Relaxed structures from a DFT study of one HCl molecule in hydrogenated amorphous silicon carbonitride (SiCN:H) with 21% H (modelled as Si46N32C26H28)

They can include metastable forms, forms that only their symmetry keeps from distorting, and reference structures, such as a clean host or a free molecule. Many lattices were held, and may come from another functional. Learned potentials proposed many of the starting structures, and made any amorphous part.

A cell of the film with one added HCl (26 C, 1 Cl, 29 H, 32 N and 46 Si atoms), relaxed in r2SCAN+rVV10:
134
Lattice="11.1336 0.1343 0.0898 0.134 11.1444 -0.0813 0.0886 -0.0813 11.3627" pbc="T T T"
C 9.505 6.248 0.234
H 4.315 6.585 0.221
H 1.178 1.562 0.273
H 8.792 1.612 0.352
H 10.205 5.457 0.513
Si 7.746 5.887 0.482
C 10.943 10.117 0.519
C 4.809 10.612 0.483
Si 1.561 10.296 0.608
N 6.978 7.424 0.859
C 1.647 0.922 1.029
Si 3.512 1.029 1.011
Si 6.248 3.475 1.035
C 8.248 10.254 1.038
C 9.666 7.551 1.061
Si 6.669 11.171 1.126
Si 4.106 8.831 1.246
N 7.6 4.499 1.534
N 6.425 1.817 1.565
Si 8.02 8.536 1.633
H 4.93 5.319 1.859
H 0.978 6.092 1.945
Si 9.842 10.611 1.886
C 2.468 9.397 1.984
H 3.946 3.898 2.128
C 4.977 4.266 2.188
N 10.26 0.978 2.707
Si 0.931 1.226 2.714
Si 10.106 7.246 2.731
N 4.818 8.217 2.736
N 6.317 10.855 2.726
C 3.782 1.276 2.823
N 0.504 6.374 2.801
Si 5.572 1.248 3.023
Si 8.431 4.565 3.158
N 10.458 9.097 3.166
N 1.588 2.912 3.292
Si 3.26 10.687 3.307
N 9.887 3.692 3.354
N 8.834 6.247 3.439
Si 1.139 9.247 3.383
Si 5.871 9.442 3.454
C 7.542 8.651 3.604
C 1.5 10.974 3.843
Si 9.746 2.03 3.962
Si 5.509 4.513 4.026
N 3.025 6.122 4.056
H 10.103 9.336 4.105
H 8.142 9.44 4.071
Si 3.069 2.448 4.153
Si 0.308 3.727 4.228
Si 1.38 6.537 4.243
Si 4.327 7.263 4.15
C 5.828 6.297 4.447
Si 7.572 7.001 4.41
C 4.535 10.177 4.52
C 7.212 3.958 4.589
N 5.785 1.528 4.67
N 1.3 8.191 4.758
N 11.058 2.41 5.091
N 8.689 1.438 5.22
C 4.192 3.756 5.206
Si 7.163 2.219 5.377
C 0.953 5.145 5.446
Si 4.53 0.622 5.505
N 2.907 1.361 5.524
Si 2.923 5.048 5.464
H 5.761 6.151 5.54
Si 1.473 0.285 5.674
H 9.879 4.562 5.931
N 8.085 6.561 6.04
C 3.923 7.906 6.017
H 6.424 8.902 6.096
Si 4.997 9.369 6.1
Si 7.693 4.847 6.266
Si 2.159 8.48 6.279
Si 10.014 2.013 6.385
N 11.13 0.584 6.628
C 9.26 3.916 6.558
N 2.302 10.152 6.633
H 4.252 7.095 6.672
H 3.193 5.611 6.806
H 7.629 7.115 6.769
N 6.455 2.176 7.003
H 10.06 9.227 6.951
C 5.021 10.995 7.034
Si 5.243 3.455 7.051
Si 0.63 5.779 7.372
H 8.762 11.105 7.441
N 6.378 4.725 7.513
C 1.083 7.636 7.623
Si 6.281 0.713 7.946
Si 3.35 10.837 7.869
H 2.363 2.022 8.043
H 1.66 4.953 8.043
Si 0.362 0.643 8.174
Si 10.784 8.985 8.227
N 10.276 2.175 8.28
Si 9.688 3.937 8.262
C 7.995 0.174 8.399
N 4.335 3.123 8.488
H 1.734 7.546 8.516
C 2.105 1.101 8.569
H 3.527 3.725 8.656
N 10.418 5.463 8.703
N 11.137 10.539 9.048
N 3.94 9.792 9.105
Si 8.772 1.79 9.233
N 8.323 3.482 9.182
Si 6.906 4.478 9.279
C 9.625 8.305 9.532
N 5.643 0.861 9.589
H 2.262 1.285 9.636
Si 9.274 6.507 9.726
H 3.234 9.387 9.715
Si 8.339 9.819 9.658
H 0.42 4.857 9.832
N 6.679 9.229 9.946
Si 4.962 2.408 9.973
C 7.374 6.093 9.971
Si 5.287 10.38 10.059
H 3.785 7.599 10.355
Si 10.15 10.858 10.512
N 6.064 3.585 10.605
Si 6.357 7.615 10.643
Cl 1.325 4.388 10.742
H 2.26 9.785 10.714
H 0.83 7.534 10.786
C 9.558 1.482 10.857
H 10.328 2.251 10.994
N 3.826 2.181 11.206
C 4.521 7.514 11.161
Si 10.683 8.372 11.199
H 3.181 2.955 11.349

A cell of the film with one added HCl (26 C, 1 Cl, 29 H, 32 N and 46 Si atoms), relaxed in r2SCAN+rVV10:
134
Lattice="11.1336 0.1343 0.0898 0.134 11.1444 -0.0813 0.0886 -0.0813 11.3627" pbc="T T T"
C 9.537 6.244 0.137
H 4.359 6.6 0.194
H 1.178 1.562 0.26
H 10.228 5.438 0.402
Si 7.773 5.896 0.398
C 4.832 10.62 0.448
H 8.589 1.428 0.489
C 10.977 10.092 0.463
Si 1.584 10.302 0.582
N 7.003 7.416 0.816
C 1.667 0.927 1.009
Si 3.529 1.036 0.974
Si 6.272 3.482 0.996
C 9.711 7.53 0.988
C 8.261 10.216 1.011
Si 6.69 11.152 1.092
Si 4.129 8.843 1.23
N 6.444 1.816 1.532
N 7.62 4.518 1.466
Si 8.043 8.511 1.608
H 4.985 5.336 1.837
Si 9.867 10.569 1.812
H 1.056 6.168 1.903
C 2.488 9.413 1.973
H 3.99 3.928 2.13
C 5.026 4.285 2.176
N 10.284 0.946 2.561
Si 0.948 1.232 2.714
Si 10.15 7.238 2.66
N 4.848 8.222 2.721
N 6.342 10.851 2.696
C 3.797 1.269 2.787
N 0.54 6.349 2.764
Si 5.582 1.24 2.972
Si 8.449 4.602 3.062
N 10.489 9.087 3.107
N 1.684 2.974 3.2
N 9.911 3.733 3.169
Si 3.271 10.696 3.297
N 8.863 6.265 3.374
Si 1.158 9.259 3.364
Si 5.899 9.445 3.439
C 7.575 8.653 3.601
Si 9.71 2.054 3.694
C 1.503 10.983 3.857
Si 5.563 4.542 4.014
N 3.061 6.139 4.043
H 10.108 9.31 4.038
H 8.179 9.457 4.036
Si 3.122 2.48 4.1
Si 0.345 3.743 4.068
Si 4.365 7.277 4.148
Si 1.41 6.54 4.215
Si 7.634 6.997 4.403
C 7.282 3.961 4.54
C 5.878 6.321 4.464
C 4.556 10.189 4.501
N 5.787 1.542 4.613
N 1.315 8.196 4.73
N 11.064 2.337 4.761
N 8.696 1.446 5.002
C 4.247 3.779 5.179
Si 7.176 2.212 5.282
Si 2.947 5.048 5.437
C 0.969 5.128 5.392
Si 4.552 0.639 5.476
N 2.937 1.404 5.488
H 5.823 6.165 5.556
Si 1.502 0.36 5.682
H 10.086 4.396 6.008
N 8.231 6.479 5.991
C 3.937 7.941 6.003
Si 10.033 2.021 6.066
H 6.453 8.901 6.085
Si 5.032 9.388 6.085
Si 7.821 4.771 6.223
Si 2.17 8.517 6.249
N 0.071 0.771 6.615
C 9.409 3.753 6.584
N 2.274 10.201 6.623
H 4.241 7.128 6.67
H 3.195 5.616 6.781
H 7.857 7.023 6.773
N 6.516 2.176 6.925
H 10.172 9.377 6.901
Si 5.317 3.467 6.998
C 5.057 11.021 7.006
Si 0.608 5.817 7.344
H 8.725 0.059 7.534
N 6.485 4.709 7.451
C 1.103 7.677 7.592
Si 3.375 10.863 7.847
Si 6.343 0.741 7.917
H 2.47 2.058 8.045
H 1.645 4.985 8.01
Si 10.841 9.088 8.203
Si 0.394 0.848 8.29
Si 9.821 3.867 8.335
C 8.067 0.248 8.398
N 4.411 3.161 8.442
H 1.763 7.566 8.475
C 2.194 1.141 8.57
H 3.623 3.792 8.597
N 10.374 5.515 8.574
N 10.478 2.31 8.788
N 11.152 10.651 9.036
N 3.968 9.799 9.065
N 8.371 3.526 9.191
Si 6.954 4.496 9.237
Si 8.845 1.856 9.374
C 9.65 8.344 9.453
N 5.67 0.88 9.552
H 2.399 1.314 9.63
Si 9.295 6.533 9.624
Si 8.369 9.846 9.609
H 3.262 9.397 9.678
Si 4.999 2.428 9.939
C 7.385 6.131 9.904
N 6.706 9.254 9.902
Si 5.313 10.396 10.019
H 0.81 5.003 10.055
H 3.8 7.614 10.343
Si 10.141 10.884 10.517
N 6.095 3.606 10.573
Si 6.38 7.639 10.601
H 0.848 7.546 10.681
H 2.315 9.787 10.704
Cl 1.787 4.847 10.906
C 9.405 1.445 11.054
C 4.547 7.534 11.14
Si 10.704 8.372 11.118
N 3.86 2.196 11.175
H 10.122 2.225 11.324
H 3.187 2.95 11.302

A cell of the film with one added HCl (26 C, 1 Cl, 29 H, 32 N and 46 Si atoms), relaxed in r2SCAN+rVV10:
134
Lattice="11.3335 0.0023 -0.0803 0.0021 11.3326 0.0532 -0.0801 0.0533 11.3846" pbc="T T T"
C 6.98 3.179 0.142
H 5.348 8.838 0.088
Cl 5.453 7.515 0.209
N 0.356 1.228 0.292
H 0.031 5.248 0.325
H 6.887 4.112 0.697
Si 3.292 4.607 0.654
H 4.779 4.602 0.745
Si 10.402 4.247 0.766
H 2.668 10.924 0.817
C 2.612 2.933 1.048
H 8.29 5.627 1.032
N 7.104 0.037 1.241
N 4.918 1.427 1.344
N 9.247 1.445 1.31
Si 6.549 1.765 1.423
C 9.899 9.958 1.429
H 1.66 3.216 1.535
Si 10.914 1.515 1.7
C 8.967 5.045 1.669
Si 8.71 11.21 1.924
N 11.118 3.26 1.986
H 1.568 5.755 2.047
C 2.621 5.474 2.202
H 10.302 9.306 2.21
Si 3.738 2.2 2.32
H 9.487 5.801 2.295
H 3.165 6.402 2.425
H 6.564 8.232 2.426
H 1.962 0.649 2.844
N 7.059 2.592 2.81
N 2.971 0.783 2.892
Si 8.036 4.107 3.03
H 6.044 5.363 2.986
H 8.235 8.332 2.964
C 7.194 8.34 3.315
H 2.315 8.549 3.309
C 11.197 1.044 3.558
N 4.218 3.359 3.644
Si 10.911 2.988 3.666
C 8.306 11.27 3.734
Si 2.759 4.419 3.842
C 6.724 5.143 3.838
N 4.945 10.003 3.908
Si 7.883 1.786 4.124
Si 6.777 10.017 4.077
Si 3.773 11.324 4.238
C 9.136 3.232 4.285
N 2.509 8.526 4.31
Si 10.123 11.06 4.441
C 1.321 3.371 4.54
Si 6.918 6.956 4.546
Si 5.688 3.688 4.684
H 4.667 0.998 4.796
H 2.434 6.497 4.771
Si 4.208 8.687 4.826
N 10.865 9.445 4.853
Si 1.207 1.438 4.978
N 2.943 5.648 5.062
N 5.23 7.258 5.098
N 6.737 2.269 5.417
Si 1.327 9.311 5.431
C 2.254 11.204 5.38
N 8.318 7.266 5.634
Si 9.842 8.258 5.827
N 6.93 10.126 5.802
N 10.496 4.788 5.941
N 9.69 0.235 5.977
Si 9.016 3.955 6.021
Si 4.314 6.048 5.99
H 10.899 7.271 6.001
Si 0.645 3.89 6.23
N 5.146 4.564 6.171
H 10.587 5.622 6.509
C 4.077 9.304 6.525
C 0.473 2.055 6.644
Si 8.382 10.61 6.598
H 3.327 3.119 6.745
N 7.772 4.924 6.878
N 1.521 8.533 6.939
Si 5.676 10.075 6.984
Si 3.067 10.843 6.994
Si 10.194 1.469 7.07
Si 7.374 1.925 7.064
N 8.954 2.626 7.093
Si 8.398 6.473 7.229
H 1.605 5.846 7.398
C 9.15 9.132 7.39
Si 6.232 4.392 7.497
H 9.818 6.465 7.615
Si 3.047 8.301 7.633
N 7.707 0.326 7.687
C 1.203 4.886 7.726
N 3.854 6.672 7.654
C 4.635 0.07 7.819
C 3.182 2.756 7.768
H 10.091 9.401 7.939
Si 1.651 1.698 8.027
C 6.242 2.732 8.167
H 0.258 5.112 8.245
Si 4.64 1.81 8.338
C 1.772 11.187 8.307
N 6.207 9.275 8.446
N 7.73 7.047 8.702
C 10.32 0.834 8.842
Si 7.825 8.744 8.782
Si 0.12 10.784 8.843
Si 2.225 3.952 8.926
Si 8.66 0.161 9.133
N 5.6 4.943 9.123
Si 4.193 5.859 9.098
H 6.971 6.551 9.161
Si 4.869 10.023 9.227
N 3.347 9.063 9.31
H 7.11 1.655 9.526
C 1.287 2.557 9.65
Si 5.915 3.273 9.94
Si 2.132 10.201 9.916
N 4.631 2.064 10.091
C 8.469 9.856 10.141
C 7.747 1.156 10.238
Si 10.968 2.086 10.168
C 2.885 5.268 10.224
H 2.035 5.968 10.19
N 0.365 9.794 10.187
N 5.415 10.661 10.735
N 9.856 3.29 10.758
Si 7.11 10.937 11.044
C 2.761 0.074 11.148
H 10.235 7.901 11.096
Si 4.456 0.737 11.206
Si 1.876 1.724 11.228
Si 10.092 9.381 11.152
Si 8.51 2.366 11.318

A cell of the film with one added HCl (26 C, 1 Cl, 29 H, 32 N and 46 Si atoms), relaxed in r2SCAN+rVV10:
134
Lattice="11.3335 0.0023 -0.0803 0.0021 11.3326 0.0532 -0.0801 0.0533 11.3846" pbc="T T T"
C 6.923 3.204 0.133
H 10.316 8.049 0.119
N 0.317 1.188 0.208
H 0.252 5.018 0.393
H 4.787 9.33 0.537
Si 2.734 4.599 0.596
H 6.833 4.147 0.684
Si 10.488 4.093 0.815
H 2.66 10.927 0.812
C 2.531 2.887 1.045
H 8.446 5.572 1.012
Cl 4.15 8.335 1.16
N 7.046 0.019 1.277
N 4.884 1.444 1.33
N 9.166 1.533 1.343
Si 6.513 1.788 1.423
C 10.167 10.431 1.449
Si 10.851 1.139 1.649
H 1.553 3.053 1.64
C 9.077 4.983 1.688
N 11.19 3.056 1.965
Si 8.632 11.316 1.972
C 2.582 5.47 2.243
H 10.552 9.715 2.193
Si 3.716 2.2 2.323
H 9.588 5.725 2.336
H 1.652 6.062 2.263
H 3.385 6.208 2.383
H 6.585 8.221 2.437
N 7.023 2.59 2.824
H 1.952 0.645 2.871
N 2.964 0.779 2.903
Si 8.067 4.074 3.03
H 6.076 5.353 2.977
H 8.255 8.319 3.03
C 7.199 8.332 3.339
H 2.349 8.573 3.317
C 11.195 0.937 3.599
Si 10.916 2.844 3.624
N 4.204 3.37 3.614
C 6.751 5.129 3.831
C 8.279 11.262 3.773
Si 2.727 4.38 3.881
N 4.951 10.012 3.969
Si 7.857 1.773 4.136
Si 6.763 10.003 4.12
C 9.147 3.174 4.272
N 2.51 8.499 4.322
Si 3.77 11.324 4.261
C 1.305 3.311 4.539
Si 10.112 11.003 4.494
Si 6.91 6.935 4.571
Si 5.687 3.68 4.674
H 4.64 1.022 4.812
H 2.421 6.474 4.784
Si 4.21 8.662 4.85
N 10.844 9.383 4.877
Si 1.194 1.382 5.004
N 2.928 5.623 5.072
N 5.219 7.221 5.111
N 6.721 2.247 5.417
Si 1.33 9.271 5.448
C 2.257 11.169 5.399
N 8.309 7.239 5.67
N 6.941 10.07 5.844
N 10.479 4.754 5.941
Si 9.837 8.208 5.876
N 9.686 0.168 6.022
Si 9.001 3.919 6.009
Si 4.286 6.018 6.046
H 10.897 7.229 6.066
Si 0.625 3.855 6.22
N 5.132 4.53 6.157
H 10.566 5.575 6.529
C 4.082 9.268 6.55
C 0.452 2.022 6.649
H 3.326 3.072 6.722
Si 8.38 10.556 6.654
N 7.749 4.881 6.875
N 1.528 8.505 6.956
Si 5.676 10.034 7.021
Si 3.064 10.795 7.015
Si 10.175 1.437 7.071
Si 7.359 1.886 7.062
N 8.936 2.586 7.077
Si 8.378 6.42 7.256
H 1.616 5.821 7.359
Si 6.197 4.345 7.504
C 9.155 9.088 7.451
H 9.799 6.405 7.643
Si 3.06 8.246 7.648
N 7.692 0.29 7.715
C 3.175 2.716 7.746
C 1.212 4.867 7.7
N 3.856 6.637 7.695
C 4.628 11.362 7.898
Si 1.639 1.683 8.018
H 10.098 9.348 7.998
C 6.232 2.676 8.156
H 0.276 5.098 8.233
Si 4.629 1.776 8.329
C 1.749 11.166 8.311
N 6.218 9.258 8.499
N 7.723 7.005 8.739
C 10.291 0.82 8.84
Si 7.83 8.703 8.837
Si 0.099 10.782 8.839
Si 2.255 3.948 8.898
N 5.592 4.88 9.098
Si 8.636 0.157 9.163
H 6.968 6.493 9.191
Si 4.358 6.061 9.28
N 3.321 9.062 9.312
Si 4.856 9.989 9.261
H 7.071 1.626 9.55
C 1.27 2.561 9.621
Si 5.885 3.283 9.9
Si 2.123 10.193 9.914
N 4.599 2.069 10.078
Si 10.944 2.087 10.128
H 2.149 6.041 10.142
H 4.858 7.169 10.107
C 2.895 5.22 10.219
N 0.338 9.799 10.199
C 8.475 9.845 10.207
C 7.721 1.153 10.272
N 9.845 3.286 10.748
N 5.387 10.663 10.763
C 2.744 0.071 11.139
Si 7.08 10.932 11.076
Si 4.429 0.757 11.187
Si 1.827 1.69 11.18
Si 10.166 9.559 11.205
Si 8.472 2.409 11.32

A cell of the film with one added HCl (26 C, 1 Cl, 29 H, 32 N and 46 Si atoms), relaxed in r2SCAN+rVV10:
134
Lattice="11.3335 0.0023 -0.0803 0.0021 11.3326 0.0532 -0.0801 0.0533 11.3846" pbc="T T T"
C 6.903 3.222 0.133
N 0.28 1.177 0.221
H 10.231 8.179 0.296
H 0.556 4.777 0.453
Si 2.47 4.606 0.588
H 6.802 4.164 0.686
Si 10.517 4.043 0.843
H 2.651 10.915 0.834
H 8.522 5.602 1.011
C 2.481 2.875 1.07
N 7.012 0.043 1.277
N 4.858 1.459 1.331
N 9.134 1.556 1.36
Si 6.482 1.808 1.421
C 10.131 10.482 1.48
Si 10.816 1.126 1.667
H 1.526 2.964 1.692
C 9.138 5.008 1.697
Si 8.579 0.016 1.936
N 11.159 3.016 2.002
H 10.51 9.743 2.202
Si 3.688 2.215 2.318
C 2.508 5.484 2.253
H 3.381 6.155 2.324
H 9.632 5.732 2.375
H 1.636 6.147 2.366
H 6.502 8.244 2.422
N 7.001 2.605 2.824
H 1.93 0.656 2.867
N 2.939 0.794 2.919
Si 8.062 4.078 3.031
H 6.051 5.338 2.959
H 8.18 8.314 2.996
C 7.128 8.336 3.32
H 2.283 8.544 3.337
C 11.158 0.918 3.618
N 4.172 3.381 3.617
Si 10.884 2.819 3.656
C 6.728 5.135 3.817
C 8.227 11.266 3.784
Si 2.688 4.382 3.884
N 4.889 9.984 3.954
Si 7.815 1.777 4.144
Si 6.708 10.002 4.121
C 9.116 3.167 4.283
N 2.458 8.481 4.34
Si 3.728 11.315 4.267
C 1.278 3.291 4.541
Si 10.067 10.996 4.506
Si 6.854 6.938 4.557
Si 5.653 3.687 4.673
H 4.616 0.991 4.831
H 2.364 6.463 4.811
Si 4.157 8.649 4.866
N 10.797 9.378 4.883
Si 1.163 1.363 5.012
N 2.878 5.615 5.09
N 5.168 7.21 5.116
N 6.681 2.251 5.42
C 2.219 11.152 5.407
Si 1.281 9.263 5.465
N 8.246 7.251 5.649
N 6.885 10.067 5.846
N 10.451 4.744 5.936
Si 9.786 8.198 5.873
N 9.636 0.164 6.029
Si 8.969 3.917 6.018
H 10.846 7.214 6.033
Si 4.235 6.012 6.066
Si 0.598 3.833 6.209
N 5.095 4.53 6.158
H 10.542 5.559 6.531
C 4.035 9.251 6.566
C 0.418 2.005 6.652
H 3.292 3.047 6.721
Si 8.327 10.553 6.656
N 7.706 4.875 6.866
N 1.478 8.498 6.974
Si 5.629 10.02 7.037
Si 3.03 10.785 7.024
Si 10.138 1.431 7.074
Si 7.32 1.888 7.067
N 8.9 2.583 7.085
Si 8.316 6.425 7.229
H 1.494 5.816 7.399
C 9.11 9.084 7.448
Si 6.154 4.344 7.509
H 9.737 6.421 7.562
N 7.648 0.289 7.722
C 3.145 2.692 7.746
C 1.172 4.814 7.691
N 3.805 6.626 7.722
Si 3.01 8.234 7.673
C 4.589 11.35 7.905
Si 1.607 1.666 8.024
H 10.06 9.344 7.987
C 6.195 2.675 8.163
H 0.212 4.933 8.21
Si 4.598 1.764 8.341
C 1.714 11.149 8.321
N 6.181 9.244 8.51
N 7.683 7 8.726
C 10.262 0.813 8.839
Si 7.796 8.697 8.84
Si 0.06 10.764 8.837
Si 2.229 3.927 8.899
N 5.551 4.882 9.104
Si 8.602 0.167 9.161
H 6.928 6.487 9.177
Si 4.295 6.039 9.317
N 3.283 9.053 9.344
Si 4.827 9.983 9.29
H 7.065 1.654 9.561
C 1.247 2.538 9.63
Cl 11.009 6.589 9.792
Si 5.844 3.288 9.907
Si 2.094 10.199 9.93
N 4.562 2.075 10.086
Si 10.924 2.071 10.133
H 2.072 5.999 10.059
C 2.825 5.2 10.218
H 4.792 7.143 10.165
N 0.287 9.82 10.232
C 8.441 9.856 10.214
C 7.72 1.176 10.278
N 5.378 10.71 10.733
N 9.851 3.298 10.769
H 10.602 7.378 10.769
Si 7.042 10.957 11.076
C 2.719 0.063 11.16
Si 4.407 0.752 11.193
Si 1.797 1.68 11.203
Si 10.119 9.669 11.223
Si 8.455 2.432 11.331

A cell of the film with one added HCl (26 C, 1 Cl, 29 H, 32 N and 46 Si atoms), relaxed in r2SCAN+rVV10:
134
Lattice="11.3335 0.0023 -0.0803 0.0021 11.3326 0.0532 -0.0801 0.0533 11.3846" pbc="T T T"
C 6.949 3.199 0.12
H 10.318 8.042 0.099
N 0.339 1.166 0.193
Cl 6.63 7.224 0.271
H 0.297 4.998 0.388
Si 2.753 4.575 0.569
H 6.85 4.141 0.671
Si 10.531 4.071 0.804
H 2.701 10.909 0.797
H 7.687 7.507 0.947
C 2.55 2.87 1.03
H 8.478 5.481 0.958
N 7.072 0.019 1.259
N 4.908 1.438 1.309
N 9.194 1.532 1.339
Si 6.536 1.78 1.406
C 10.179 10.414 1.431
Si 10.876 1.128 1.636
H 1.571 3.035 1.629
C 9.116 4.951 1.67
N 11.232 3.034 1.953
Si 8.652 11.313 1.956
C 2.622 5.469 2.207
H 1.685 6.05 2.231
H 10.564 9.698 2.175
Si 3.741 2.187 2.303
H 9.599 5.728 2.297
H 3.423 6.217 2.332
H 6.511 8.262 2.501
N 7.044 2.58 2.812
H 1.973 0.64 2.854
N 2.985 0.767 2.885
Si 8.096 4.058 3.016
H 6.108 5.341 2.956
H 8.23 8.324 2.979
H 2.357 8.549 3.308
C 7.193 8.335 3.35
C 11.217 0.921 3.583
Si 10.942 2.827 3.61
N 4.23 3.357 3.595
C 6.78 5.121 3.813
C 8.298 11.251 3.758
Si 2.757 4.369 3.854
N 4.959 9.982 3.932
Si 7.88 1.76 4.123
Si 6.779 10.005 4.117
Si 3.786 11.305 4.239
C 9.173 3.155 4.257
N 2.529 8.481 4.312
C 1.333 3.298 4.517
Si 10.131 10.994 4.479
Si 6.931 6.922 4.565
Si 5.714 3.668 4.655
H 4.672 0.99 4.791
H 2.436 6.459 4.765
Si 4.229 8.648 4.844
N 10.867 9.377 4.861
Si 1.218 1.368 4.985
N 2.948 5.609 5.046
N 5.238 7.207 5.1
N 6.745 2.238 5.404
Si 1.348 9.263 5.437
C 2.278 11.154 5.381
N 8.34 7.228 5.642
N 6.947 10.078 5.836
N 10.503 4.743 5.909
Si 9.861 8.203 5.857
N 9.699 0.163 6.003
Si 9.027 3.907 5.99
Si 4.301 6.003 6.025
H 10.921 7.223 6.042
N 5.155 4.519 6.138
Si 0.649 3.842 6.196
H 10.594 5.567 6.493
C 4.099 9.258 6.538
C 0.474 2.01 6.626
Si 8.393 10.554 6.64
H 3.344 3.055 6.699
N 7.773 4.872 6.847
N 1.544 8.493 6.942
Si 5.689 10.027 7.02
Si 3.09 10.789 6.998
Si 10.197 1.428 7.054
Si 7.381 1.881 7.054
N 8.96 2.58 7.067
Si 8.411 6.408 7.224
H 1.627 5.805 7.351
C 9.171 9.082 7.426
Si 6.22 4.342 7.486
H 9.832 6.389 7.61
Si 3.076 8.237 7.636
N 7.712 0.286 7.706
C 3.194 2.701 7.723
C 1.224 4.847 7.683
N 3.859 6.621 7.667
C 4.645 11.355 7.884
Si 1.659 1.664 7.997
H 10.114 9.352 7.971
C 6.253 2.674 8.144
H 0.285 5.071 8.213
Si 4.65 1.77 8.319
C 1.769 11.15 8.289
N 6.232 9.235 8.484
N 7.755 6.995 8.696
C 10.319 0.808 8.818
Si 7.848 8.691 8.819
Si 0.118 10.762 8.815
Si 2.267 3.923 8.876
Si 8.663 0.153 9.149
N 5.614 4.884 9.082
Si 4.348 6.032 9.244
H 7.027 6.466 9.169
N 3.341 9.049 9.308
Si 4.884 9.978 9.266
H 7.104 1.625 9.548
C 1.293 2.536 9.604
Si 5.904 3.28 9.889
Si 2.146 10.188 9.895
N 4.611 2.078 10.065
Si 10.968 2.067 10.111
H 2.156 6.011 10.115
H 4.749 7.173 10.069
C 2.9 5.188 10.192
N 0.359 9.786 10.181
C 8.5 9.843 10.181
C 7.765 1.154 10.262
N 9.881 3.277 10.737
N 5.432 10.704 10.708
C 2.773 0.055 11.123
Si 7.099 10.931 11.055
Si 4.462 0.742 11.164
Si 1.851 1.67 11.166
Si 10.181 9.555 11.179
Si 8.503 2.407 11.311
